Relaxed crystal structures

La3Ta2N6 (C2/m), relaxed in r2SCAN:
{"group": "C2/m", "cell": {"a": 5.855, "b": 10.079, "c": 6.02, "beta": 108.27}, "sites": [["La", "2d", 0, 0.5, 0.5], ["La", "4h", 0, 0.1509, 0.5], ["Ta", "4g", 0, 0.3351, 0], ["N", "4i", 0.6764, 0, 0.1967], ["N", "8j", 0.2765, 0.1963, 0.2172]]}

La3Zr2N6 (I4/mmm), relaxed in r2SCAN:
{"group": "I4/mmm", "cell": {"a": 4.156, "c": 20.724}, "sites": [["La", "2a", 0, 0, 0], ["La", "4e", 0, 0, 0.1856], ["Zr", "4e", 0, 0, 0.3979], ["N", "4e", 0, 0, 0.2981], ["N", "8g", 0, 0.5, 0.0798]]}

La3Cr2N6 (C2/m), relaxed in r2SCAN:
{"group": "C2/m", "cell": {"a": 20.357, "b": 3.799, "c": 7.878, "beta": 101.06}, "sites": [["La", "4i", 0.0005, 0, 0.2444], ["La", "4i", 0.176, 0, 0.8292], ["La", "4i", 0.1796, 0, 0.3489], ["Cr", "4i", 0.3918, 0, 0.9438], ["Cr", "4i", 0.4022, 0, 0.4524], ["N", "4i", 0.0823, 0, 0.5409], ["N", "4i", 0.0892, 0, 0.0429], ["N", "4i", 0.3064, 0, 0.9044], ["N", "4i", 0.3072, 0, 0.4047], ["N", "4i", 0.4114, 0, 0.7138], ["N", "4i", 0.4117, 0, 0.1986]]}

La3Ge2N6 (I4/mmm), relaxed in r2SCAN:
{"group": "I4/mmm", "cell": {"a": 3.879, "c": 20.508}, "sites": [["La", "2a", 0, 0, 0], ["La", "4e", 0, 0, 0.1829], ["Ge", "4e", 0, 0, 0.3943], ["N", "4e", 0, 0, 0.3028], ["N", "8g", 0, 0.5, 0.0851]]}

La3Nb2N6 (I4/mmm), relaxed in LDA:
{"group": "I4/mmm", "cell": {"a": 4.021, "c": 19.813}, "sites": [["La", "2a", 0, 0, 0], ["La", "4e", 0, 0, 0.1797], ["Nb", "4e", 0, 0, 0.3991], ["N", "4e", 0, 0, 0.3017], ["N", "8g", 0, 0.5, 0.0841]]}
